Relaxed surfaces of CrNaSe2O6 (P3)

Miller indices refer to the conventional cell with roughly a = 8.7 Å, c = 5.7 Å. A slab's termination, or an adsorbate's site, needn't be the most stable one. Unless it was free, the lattice is the bulk crystal's, which may come from another functional.

A (11-22) slab (15 Cr, 15 Na, 90 O and 30 Se atoms, net moment 13 μB), relaxed in r2SCAN+U with the first 50 atoms held:
150
Lattice="10.7827 0 0 0 15.6664 0 0 0 26.7826" pbc="T T F"
O 1.932 7.549 11.218
O 2.051 2.286 11.427
O 6.21 14.129 11.36
Se 7.645 2.501 11.609
O 6.99 6.374 11.613
Se 7.624 7.957 11.623
O 6.193 8.881 11.63
Se 7.465 13.041 11.726
O 6.523 3.748 11.916
O 0.087 14.641 11.987
O 0.213 9.301 12.334
O 10.266 11.885 12.378
O 4.44 0.319 12.509
O 0.379 4.087 12.512
O 10.582 6.65 12.602
O 4.607 10.916 12.659
O 10.689 1.46 12.819
O 4.849 5.544 13.002
Na 6.718 0 13.097
Cr 1.317 7.833 13.082
Cr 6.81 5.222 13.239
Na 1.411 13.055 13.226
Cr 1.449 2.611 13.286
O 8.776 4.807 13.345
Na 6.849 10.444 13.299
Se 10.612 10.572 13.418
Se 10.608 15.536 13.421
Se 10.423 5.225 13.541
O 2.88 9.051 13.521
O 3.084 3.703 13.647
O 8.921 15.382 13.68
O 2.416 6.296 13.822
O 9.04 10.119 13.889
Se 3.83 0.124 14.085
O 2.399 1.048 14.092
Se 3.851 10.335 14.071
O 3.197 14.207 14.075
Se 3.671 5.208 14.188
O 7.076 6.808 14.449
O 2.729 11.582 14.378
O 7.202 1.468 14.796
O 6.472 4.052 14.84
O 0.646 8.152 14.971
O 7.368 11.92 14.974
O 0.813 3.083 15.121
O 6.789 14.483 15.064
O 6.896 9.293 15.281
Cr 8.306 0 15.544
O 1.056 13.377 15.464
Na 2.924 7.833 15.559
O 7.875 9.332 7.521
O 7.864 4.076 7.56
O 7.456 6.685 7.551
O 7.554 11.942 7.581
Na 9.746 12.72 7.585
O 1.321 0.176 7.662
O 1.452 10.833 7.787
O 7.389 1.507 8.045
O 5.386 5.025 7.959
O 1.768 5.349 8.046
Na 3.528 15.652 8.04
Na 3.728 10.622 8.125
Cr 8.849 7.924 8.23
Cr 8.883 2.658 8.415
Se 7.061 5.297 8.418
O 10.6 3.64 8.527
Se 7.403 15.528 8.47
Cr 3.583 5.261 8.572
O 10.076 6.283 8.557
O 10.451 9.022 8.596
Se 7.566 10.664 8.622
O 5.742 15.301 8.777
O 9.839 1.007 8.88
O 5.877 10.286 8.94
Se 0.557 0.117 9.117
Se 0.397 5.144 9.091
O 10.698 14.187 9.118
Se 0.696 10.309 9.16
O 10.313 11.562 9.458
O 3.931 6.812 9.557
O 4.004 1.445 9.87
O 3.404 4.048 10.009
O 4.138 11.926 10.015
O 8.303 8.034 10.074
O 3.585 14.49 10.112
O 8.431 3.136 10.208
O 3.7 9.293 10.277
O 8.604 13.381 10.523
Na 10.575 7.803 10.568
Cr 5.107 15.61 10.612
Cr 10.549 13.045 10.716
Na 10.68 2.543 10.757
Na 5.292 5.245 10.776
Cr 5.251 10.484 10.762
O 1.759 12.668 10.865
Se 3.66 2.647 11.012
Se 3.614 7.774 10.988
O 6.668 1.246 11.063
Se 3.401 13.056 11.051
O 6.853 11.531 11.241
O 4.978 12.614 15.571
Na 8.356 5.199 15.706
Cr 3.066 13.062 15.707
Na 3.059 2.635 15.771
Cr 8.419 10.471 15.75
O 9.85 1.24 15.909
Se 6.848 2.748 15.865
Se 6.859 7.699 15.877
Se 6.562 13.044 15.969
O 5.151 7.462 16.123
O 10.008 11.591 16.114
O 5.257 2.299 16.337
O 9.408 14.187 16.369
Se 0.073 2.437 16.497
O 10.059 6.438 16.539
Se 0.057 8.016 16.542
O 9.445 8.949 16.608
Se 10.665 13.064 16.647
O 9.725 3.717 16.88
O 3.494 14.65 16.859
O 3.552 9.31 17.292
O 7.707 0.516 17.423
O 2.942 11.999 17.402
O 3.727 4.118 17.477
O 7.242 5.317 17.611
O 2.923 6.682 17.637
O 7.758 10.815 17.616
O 3.058 1.489 17.769
O 1.305 4.637 17.854
Cr 10.344 5.204 17.929
Cr 4.61 7.753 17.925
O 1.17 15.365 18.004
Na 9.859 0.022 18.087
Cr 4.71 2.503 18.149
O 1.202 10.133 18.127
Se 2.805 15.489 18.2
Se 2.802 10.529 18.285
Na 9.913 10.545 18.309
Se 2.851 5.18 18.449
O 6.247 8.652 18.395
Na 4.82 13.165 18.386
O 5.398 0.865 18.84
Se 6.802 10.198 18.927
Se 6.984 0.218 18.977
O 5.117 6.193 18.959
O 5.468 11.146 18.966
O 6.674 14.273 19.035
Se 6.566 5.21 19.106
O 5.906 3.61 19.157
O 9.812 5.518 19.379

A (10-10) slab (6 Cr, 6 Na, 36 O and 12 Se atoms, net moment 6 μB), relaxed in r2SCAN+U with the first 26 atoms held:
60
Lattice="5.8697 0 0 0 9.045 0 0 0 30.7621" pbc="T T F"
O 2.53 7.528 11.774
O 2.53 1.04 12.6
O 2.29 5.042 12.592
O 4.738 3.451 12.842
O 4.955 8.687 13.012
O 4.738 6.113 13.741
Se 5.728 7.483 13.936
Na 0.601 4.523 14.06
Cr 3.519 4.523 14.06
Se 2.991 1.436 14.19
O 2.29 2.992 14.344
O 1.93 0.436 15.085
O 2.29 5.534 15.243
O 5.374 8.009 15.519
O 4.738 4.003 15.597
O 5.374 1.516 16.349
Cr 0.771 0 16.671
Na 3.691 0 16.671
Se 5.728 3.15 16.685
Se 2.991 6.179 16.668
O 1.93 7.454 17.086
O 1.93 1.155 17.841
O 2.53 4.999 17.806
O 5.374 8.566 18.145
O 4.955 3.348 18.19
O 4.955 6.055 18.81
O 3.677 7.337 7.853
O 0.754 1.323 8.17
Na 3.668 4.998 8.28
Se 2.324 1.542 8.537
O 5.706 5.881 8.489
Se 5.153 7.594 8.511
O 2.299 3.273 9.04
Cr 0.908 4.563 9.313
O 2.457 0.673 10.026
O 2.14 5.737 10.019
O 4.85 7.839 10.218
O 5.36 3.974 10.342
O 4.97 1.49 10.986
Na 0.78 8.871 11.226
Cr 3.723 0.027 11.384
Se 3.12 5.986 11.419
Se 5.721 2.84 11.619
Se 3.046 1.498 19.049
Cr 3.74 4.548 19.319
Se 0.033 7.388 19.265
O 2.504 3.007 19.609
Na 0.789 4.414 19.645
O 2.533 0.38 20.269
O 2.652 5.717 20.473
O 5.162 7.911 20.704
O 4.79 3.884 20.939
Cr 4.005 0.196 21.47
O 5.595 1.385 21.482
Na 1.051 8.607 22.066
Se 4.86 2.776 22.224
Se 2.759 6.086 22.176
O 3.385 1.921 22.384
O 3.111 7.829 22.372
O 1.162 6.174 22.533
